Relaxed surfaces of Ca2La3GeAs2N (Cmcm)

Miller indices refer to the conventional cell with roughly a = 15.2 Å, b = 8.8 Å, c = 6.6 Å. A slab's termination, or an adsorbate's site, needn't be the most stable one. Unless it was free, the lattice is the bulk crystal's, which may come from another functional.

A (011) slab (16 As, 16 Ca, 8 Ge, 24 La and 8 N atoms), relaxed in r2SCAN:
72
Lattice="11.03 0 0 0 15.2425 0 0 0 25.1935" pbc="T T F"
Ge 8.274 0 8.306
Ca 9.315 2.812 8.314
Ca 9.315 12.43 8.314
La 2.411 1.761 8.365
La 2.411 13.481 8.365
As 6.851 4.579 8.462
Ca 3.922 5.103 8.529
La 7.232 7.621 8.502
Ca 3.922 10.139 8.529
As 6.851 10.663 8.462
La 0.701 7.621 8.686
N 3.845 0 8.898
As 0.839 4.483 8.871
As 0.839 10.76 8.871
Ge 10.942 0 8.984
N 9.461 7.621 8.993
La 5.995 1.723 9.432
La 5.995 13.519 9.432
Ge 4.162 7.621 10.092
La 9.579 5.809 10.62
La 9.579 9.434 10.62
As 3.569 3.018 11.003
As 3.569 12.225 11.003
N 0.478 7.621 11.134
Ca 0.391 2.491 11.209
Ca 5.915 5.094 11.231
Ca 5.915 10.149 11.231
Ca 0.391 12.751 11.209
La 3.525 0 11.441
La 8.659 0 11.409
N 6.003 0 11.467
As 8.327 3.032 11.609
As 8.327 12.21 11.609
La 2.163 5.88 11.815
La 2.163 9.362 11.815
Ge 7.614 7.621 12.099
Ge 0.765 0 13.095
La 6.216 1.741 13.379
La 6.216 13.502 13.379
As 0.053 4.589 13.585
As 0.053 10.654 13.585
N 2.377 7.621 13.727
La 4.854 7.621 13.753
La 10.75 7.621 13.785
Ca 2.464 2.527 13.963
Ca 7.989 5.13 13.984
Ca 7.989 10.113 13.984
Ca 2.464 12.715 13.963
N 7.901 0 14.06
As 4.81 4.604 14.191
As 4.81 10.639 14.191
La 9.83 1.812 14.573
La 9.83 13.43 14.573
Ge 4.217 0 15.101
La 2.385 5.898 15.761
La 2.385 9.345 15.761
N 9.948 0 16.201
Ge 8.467 7.621 16.21
As 7.54 3.139 16.322
N 4.534 7.621 16.295
As 7.54 12.104 16.322
La 7.678 0 16.508
La 1.147 0 16.691
Ca 4.457 2.518 16.665
As 1.529 3.042 16.731
As 1.529 12.201 16.731
Ca 4.457 12.724 16.665
La 5.969 5.86 16.829
La 5.969 9.383 16.829
Ca 10.095 4.809 16.88
Ge 0.105 7.621 16.887
Ca 10.095 10.434 16.88

A (001) slab (16 As, 16 Ca, 8 Ge, 24 La and 8 N atoms), relaxed in r2SCAN with the first 30 atoms held:
72
Lattice="8.8246 0 0 0 15.2425 0 0 0 28.8743" pbc="T T F"
Ge 3.55 0 12.783
La 6.767 0 12.783
La 1.033 1.72 12.783
As 7.066 3.053 12.783
As 2.653 4.568 12.783
La 5.445 5.901 12.783
La 2.355 7.621 12.783
Ge 7.962 7.621 12.783
La 5.445 9.342 12.783
As 2.653 10.674 12.783
As 7.066 12.189 12.783
La 1.033 13.522 12.783
N 0 0 14.437
Ca 4.412 2.543 14.437
Ca 0 5.078 14.437
N 4.412 7.621 14.437
Ca 0 10.165 14.437
Ca 4.412 12.699 14.437
La 2.057 0 16.091
Ge 5.275 0 16.091
La 7.791 1.72 16.091
As 1.759 3.053 16.091
As 6.171 4.568 16.091
La 3.379 5.901 16.091
Ge 0.862 7.621 16.091
La 6.47 7.621 16.091
La 3.379 9.342 16.091
As 6.171 10.674 16.091
As 1.759 12.189 16.091
La 7.791 13.522 16.091
Ca 8.745 5.118 7.815
Ca 8.745 10.125 7.815
N 8.472 0 8.487
Ge 0.946 7.621 9.175
La 1.754 0 9.347
As 6.198 4.717 9.336
As 6.198 10.526 9.336
As 1.537 3.19 9.388
As 1.537 12.053 9.388
La 7.575 1.746 9.553
La 7.575 13.497 9.553
La 3.324 5.74 9.725
La 3.324 9.503 9.725
La 6.663 7.621 9.8
Ge 4.993 0 10.198
Ca 4.285 2.666 10.917
Ca 4.285 12.576 10.917
N 4.364 7.621 11.023
Ca 8.783 5.005 11.143
Ca 8.783 10.237 11.143
N 0.054 0 11.313
N 4.359 7.621 17.561
Ca 4.454 2.616 17.732
Ca 4.454 12.627 17.732
N 0.048 0 17.851
Ca 0.127 4.955 17.957
Ca 0.127 10.288 17.957
Ge 8.244 7.621 18.677
La 6.574 0 19.074
La 1.088 1.881 19.149
La 1.088 13.361 19.149
La 5.662 5.875 19.322
La 5.662 9.367 19.322
As 7.038 2.904 19.538
As 2.875 4.432 19.486
La 2.659 7.621 19.527
As 2.875 10.811 19.486
As 7.038 12.338 19.538
Ge 3.467 0 19.7
N 4.765 7.621 20.387
Ca 4.492 2.504 21.059
Ca 4.492 12.739 21.059

A (111) slab (12 As, 12 Ca, 6 Ge, 18 La and 6 N atoms), relaxed in r2SCAN with the first 22 atoms held:
54
Lattice="8.8064 0 0 4.385 10.105 0 0 0 30.2224" pbc="T T F"
As 3.524 5.422 12.4
La 6.8 5.441 12.384
Ca 4.412 2.41 12.821
As 10.567 9.89 12.907
La 9.837 4.071 13.571
N 8.806 6.5 13.655
La 7.776 8.929 13.74
As 7.045 3.11 14.404
Ca 8.816 0.484 14.49
As 5.283 7.577 14.911
La 10.813 7.559 14.927
Ca 4.412 4.577 15.322
Ge 2.643 1.967 15.394
La 7.835 6.256 16.056
N 8.806 8.666 16.156
La 5.393 0.972 16.256
Ge 10.585 5.261 16.918
Ca 8.816 2.651 16.99
La 6.8 9.774 17.385
As 12.33 9.755 17.401
Ca 4.412 6.744 17.822
As 6.182 4.118 17.908
Ca 9.457 7.92 7.79
As 10.596 5.45 8.041
La 0.85 0.144 8.703
La 7.951 4.314 8.791
N 9.027 2.25 9.077
Ca 4.331 6.202 9.208
As 11.564 8.951 9.485
Ge 7.077 7.658 9.879
As 5.301 3.192 10.011
La 2.176 3.337 10.062
Ca 4.568 0.183 10.315
La 7.815 1.915 11.199
N 8.764 4.414 11.213
La 9.804 6.727 11.236
Ge 1.821 0.866 11.901
Ca 4.443 8.381 11.903
N 4.345 0.674 18.619
La 3.425 3.109 18.588
La 9.893 8.417 18.608
Ca 8.771 4.941 19.432
As 6.954 7.602 19.686
As 0.949 1.837 19.77
La 6.658 1.888 20.274
Ge 11.426 6.225 20.438
Ca 4.366 9 20.448
La 3.584 0.444 20.842
N 4.247 2.949 20.993
La 5.387 5.072 21.069
Ge 10.544 9.44 21.653
La 2.15 3.576 21.984
Ca 9.013 6.985 22.1
As 7.986 4.257 22.188

A (100) slab (8 As, 8 Ca, 4 Ge, 12 La and 4 N atoms), relaxed in r2SCAN:
36
Lattice="6.6172 0 0 0 8.8246 0 0 0 29.3676" pbc="T T F"
As 1.654 2.395 7.935
As 4.963 6.429 7.935
Ca 0 0 8.521
Ca 3.309 0 8.521
La 4.963 3.535 9.08
La 1.654 5.289 9.08
N 0 4.412 10.79
N 3.309 4.412 10.79
Ge 4.963 0.949 10.879
La 1.654 2.292 10.895
La 4.963 6.532 10.895
Ge 1.654 7.876 10.879
La 4.963 3.399 12.568
La 1.654 5.426 12.568
Ca 0 0 13.422
Ca 3.309 0 13.422
As 1.654 2.655 13.95
As 4.963 6.169 13.95
As 4.963 1.757 15.417
As 1.654 7.067 15.417
Ca 0 4.412 15.946
Ca 3.309 4.412 15.946
La 1.654 1.013 16.8
La 4.963 7.811 16.8
La 4.963 2.12 18.473
Ge 1.654 3.463 18.488
Ge 4.963 5.361 18.488
La 1.654 6.704 18.473
N 0 0 18.578
N 3.309 0 18.578
La 1.654 0.877 20.287
La 4.963 7.947 20.287
Ca 0 4.412 20.846
Ca 3.309 4.412 20.846
As 4.963 2.017 21.433
As 1.654 6.808 21.433
